Relaxed structures: Fm-3m CsH(100) on Pca21 HfO2(100)

5 cells of CsH(100) on 4 of HfO2(100), with [031] along [010]; the film is strained by +0.9% and +0.4% in the plane and +0.1% along its normal. The learned potential PET-MAD placed the film on the substrate, for up to three pairs of terminations. DFT then relaxed up to 6 Å on each side of the interface, with the rest of the substrate held and the rest of the film rigid, and the same atoms of each slab alone.

The interface (30 Cs, 30 H, 56 Hf and 112 O atoms), relaxed in r2SCAN+rVV10:
228
Lattice="10.0294 0 0 0 10.0742 0 0 0 50.4" pbc="T T F"
O 0.015 3.817 6.748
O 5.029 3.817 6.748
O 0.015 8.854 6.748
O 5.029 8.854 6.748
O 2.463 1.127 6.933
O 7.478 1.127 6.933
O 2.463 6.164 6.933
O 7.478 6.164 6.933
Hf 1.203 2.534 7.682
Hf 6.218 2.534 7.682
Hf 1.203 7.571 7.682
Hf 6.218 7.571 7.682
Hf 3.792 4.989 7.864
Hf 8.807 4.989 7.864
Hf 3.792 10.026 7.864
Hf 8.807 10.026 7.864
O 2.72 3.434 8.55
O 7.735 3.434 8.55
O 2.72 8.472 8.55
O 7.735 8.472 8.55
O 0.083 1.286 8.799
O 5.097 1.286 8.799
O 0.083 6.323 8.799
O 5.097 6.323 8.799
O 0.11 3.794 9.338
O 5.124 3.794 9.338
O 0.11 8.831 9.338
O 5.124 8.831 9.338
O 2.738 0.844 9.676
O 7.753 0.844 9.676
O 2.738 5.881 9.676
O 7.753 5.881 9.676
Hf 3.818 2.518 10.272
Hf 8.833 2.518 10.272
Hf 3.818 7.554 10.272
Hf 8.833 7.554 10.272
Hf 1.179 5.009 10.598
Hf 6.193 5.009 10.598
Hf 1.179 10.046 10.598
Hf 6.193 10.046 10.598
O 2.18 3.27 11.169
O 7.194 3.27 11.169
O 2.18 8.307 11.169
O 7.194 8.307 11.169
O 4.831 1.26 11.589
O 9.846 1.26 11.589
O 4.831 6.297 11.589
O 9.846 6.297 11.589
O 4.823 3.772 11.896
O 9.838 3.772 11.896
O 4.823 8.809 11.896
O 9.838 8.809 11.896
O 2.146 0.694 12.384
O 7.16 0.694 12.384
O 2.146 5.731 12.384
O 7.16 5.731 12.384
Hf 1.165 2.522 12.902
Hf 6.18 2.522 12.902
Hf 1.165 7.559 12.902
Hf 6.18 7.559 12.902
Hf 3.849 0.003 13.243
Hf 8.864 0.003 13.243
Hf 3.849 5.04 13.243
Hf 8.864 5.04 13.243
O 2.869 3.213 13.762
O 7.884 3.213 13.762
O 2.869 8.25 13.762
O 7.884 8.25 13.762
O 0.203 1.261 14.299
O 5.218 1.261 14.299
O 0.203 6.298 14.299
O 5.218 6.298 14.299
O 0.203 3.779 14.458
O 5.218 3.779 14.458
O 0.203 8.816 14.458
O 5.218 8.816 14.458
O 2.869 0.694 14.995
O 7.884 0.694 14.995
O 2.869 5.731 14.995
O 7.884 5.731 14.995
Hf 3.849 2.522 15.514
Hf 8.864 2.522 15.514
Hf 3.849 7.559 15.514
Hf 8.864 7.559 15.514
Hf 1.165 0.003 15.855
Hf 6.18 0.003 15.855
Hf 1.165 5.04 15.855
Hf 6.18 5.04 15.855
O 2.146 3.213 16.373
O 7.16 3.213 16.373
O 2.146 8.25 16.373
O 7.16 8.25 16.373
O 4.812 1.261 16.91
O 9.826 1.261 16.91
O 4.812 6.298 16.91
O 9.826 6.298 16.91
O 4.812 3.779 17.069
O 9.826 3.779 17.069
O 4.812 8.816 17.069
O 9.826 8.816 17.069
O 2.146 0.694 17.607
O 7.16 0.694 17.607
O 2.146 5.731 17.607
O 7.16 5.731 17.607
Hf 1.165 2.522 18.125
Hf 6.18 2.522 18.125
Hf 1.165 7.559 18.125
Hf 6.18 7.559 18.125
Hf 3.849 0.003 18.466
Hf 8.864 0.003 18.466
Hf 3.849 5.04 18.466
Hf 8.864 5.04 18.466
O 2.869 3.213 18.984
O 7.884 3.213 18.984
O 2.869 8.25 18.984
O 7.884 8.25 18.984
O 0.204 1.249 19.474
O 5.211 1.255 19.476
O 0.196 6.287 19.478
O 5.206 6.295 19.488
O 5.21 8.816 19.728
O 0.187 3.772 19.76
O 5.212 3.781 19.766
O 0.176 8.813 19.762
O 2.859 0.716 20.215
O 7.857 0.741 20.205
O 2.843 5.76 20.211
O 7.843 5.787 20.202
Hf 3.861 2.488 20.766
Hf 8.865 2.491 20.764
Hf 3.834 7.546 20.76
Hf 8.825 7.546 20.774
Hf 1.183 5.033 21.081
Hf 6.194 5.071 21.107
Hf 1.222 10.03 21.097
Hf 6.203 10.056 21.069
O 2.266 3.323 21.679
O 7.308 3.385 21.698
O 2.183 8.274 21.659
O 7.229 8.368 21.695
O 4.909 1.24 22.042
O 9.909 1.215 22.018
O 9.841 6.255 22.016
O 4.825 6.291 22.052
O 4.832 8.811 22.413
O 9.921 3.735 22.51
O 4.909 3.754 22.476
O 9.892 8.783 22.512
O 2.298 0.815 22.839
O 7.295 0.892 22.814
O 2.193 5.88 22.837
O 7.202 5.954 22.853
Hf 1.223 2.395 23.437
Hf 6.23 2.463 23.452
Hf 1.145 7.458 23.488
Hf 3.74 4.951 23.601
Hf 8.753 5.011 23.582
Hf 6.076 7.545 23.568
Hf 8.821 10.056 23.64
Hf 3.894 10.015 23.745
O 2.536 3.526 24.418
O 7.524 3.624 24.446
O 2.439 8.643 24.415
O 7.621 8.616 24.396
O 10.015 1.245 24.616
O 4.966 1.408 24.637
O 4.901 6.134 24.63
O 9.938 6.222 24.607
H 5.053 8.767 24.849
Cs 3.309 7.072 27.234
Cs 5.471 3.478 27.278
Cs 1.047 1.308 27.47
Cs 7.443 9.081 27.459
Cs 9.392 5.219 27.561
H 0.365 8.301 27.639
H 8.192 2.076 27.787
H 2.369 4.193 27.776
H 6.399 6.274 27.778
H 5.292 3.069 30.646
H 3.317 7.256 30.637
H 1.339 1.112 30.691
Cs 2.324 4.19 30.749
H 9.325 5.155 30.733
Cs 0.275 8.175 30.708
H 7.247 9.171 30.714
Cs 8.316 2.131 30.767
Cs 6.292 6.117 30.758
Cs 4.302 0.127 30.852
H 4.298 0.114 33.879
Cs 1.289 1.121 33.879
H 8.31 2.129 33.879
Cs 5.301 3.136 33.879
H 2.292 4.143 33.879
Cs 9.313 5.151 33.879
H 6.304 6.158 33.879
Cs 3.295 7.166 33.879
H 0.286 8.173 33.879
Cs 7.307 9.181 33.879
Cs 4.298 0.114 37.041
H 1.289 1.121 37.041
Cs 8.31 2.129 37.041
H 5.301 3.136 37.041
Cs 2.292 4.143 37.041
H 9.313 5.151 37.041
Cs 6.304 6.158 37.041
H 3.295 7.166 37.041
Cs 0.286 8.173 37.041
H 7.307 9.181 37.041
H 4.291 0.111 40.225
Cs 1.301 1.13 40.21
H 8.303 2.126 40.225
Cs 5.313 3.145 40.21
H 2.285 4.141 40.225
Cs 9.325 5.16 40.21
H 6.297 6.156 40.225
Cs 3.307 7.174 40.21
H 0.279 8.171 40.225
Cs 7.319 9.189 40.21
H 1.286 1.114 43.3
H 5.297 3.129 43.3
H 9.309 5.144 43.3
H 3.292 7.159 43.3
H 7.303 9.174 43.3
Cs 4.298 0.111 43.368
Cs 8.31 2.126 43.368
Cs 2.293 4.141 43.368
Cs 6.304 6.156 43.368
Cs 0.287 8.171 43.368

The strained slab of Fm-3m CsH(100) alone (30 Cs and 30 H atoms), relaxed in r2SCAN+rVV10:
60
Lattice="10.0294 0 0 0 10.0742 0 0 0 30.24" pbc="T T F"
Cs 1.274 1.079 7.215
Cs 5.293 3.086 7.207
Cs 9.299 5.102 7.235
Cs 3.285 7.119 7.191
Cs 7.296 9.128 7.227
H 4.274 0.063 7.296
H 8.285 2.072 7.315
H 2.272 4.091 7.302
H 6.28 6.103 7.308
H 0.266 8.12 7.311
H 3.286 7.129 10.345
Cs 4.296 0.079 10.383
H 1.28 1.088 10.354
Cs 8.309 2.091 10.397
H 5.291 3.097 10.35
Cs 2.3 4.117 10.389
H 9.303 5.112 10.357
Cs 6.295 6.116 10.393
Cs 0.29 8.141 10.392
H 7.296 9.138 10.358
H 4.295 0.083 13.559
Cs 1.286 1.09 13.559
H 8.306 2.098 13.559
Cs 5.298 3.105 13.559
H 2.289 4.112 13.559
Cs 9.309 5.12 13.559
H 6.301 6.127 13.559
Cs 3.292 7.135 13.559
H 0.283 8.142 13.559
Cs 7.304 9.149 13.559
Cs 4.295 0.083 16.721
H 1.286 1.09 16.721
Cs 8.306 2.098 16.721
H 5.298 3.105 16.721
Cs 2.289 4.112 16.721
H 9.309 5.12 16.721
Cs 6.301 6.127 16.721
H 3.292 7.135 16.721
Cs 0.283 8.142 16.721
H 7.304 9.149 16.721
H 4.288 0.08 19.905
Cs 1.298 1.099 19.89
H 8.299 2.095 19.905
Cs 5.31 3.114 19.89
H 2.282 4.11 19.905
Cs 9.321 5.128 19.89
H 6.293 6.125 19.905
Cs 3.304 7.143 19.89
H 0.276 8.139 19.905
Cs 7.316 9.158 19.89
Cs 4.295 0.08 23.049
H 1.282 1.083 22.98
Cs 8.307 2.095 23.049
H 5.294 3.098 22.98
Cs 2.289 4.11 23.049
H 9.306 5.113 22.98
Cs 6.301 6.125 23.049
H 3.288 7.127 22.98
Cs 0.283 8.14 23.049
H 7.3 9.142 22.98
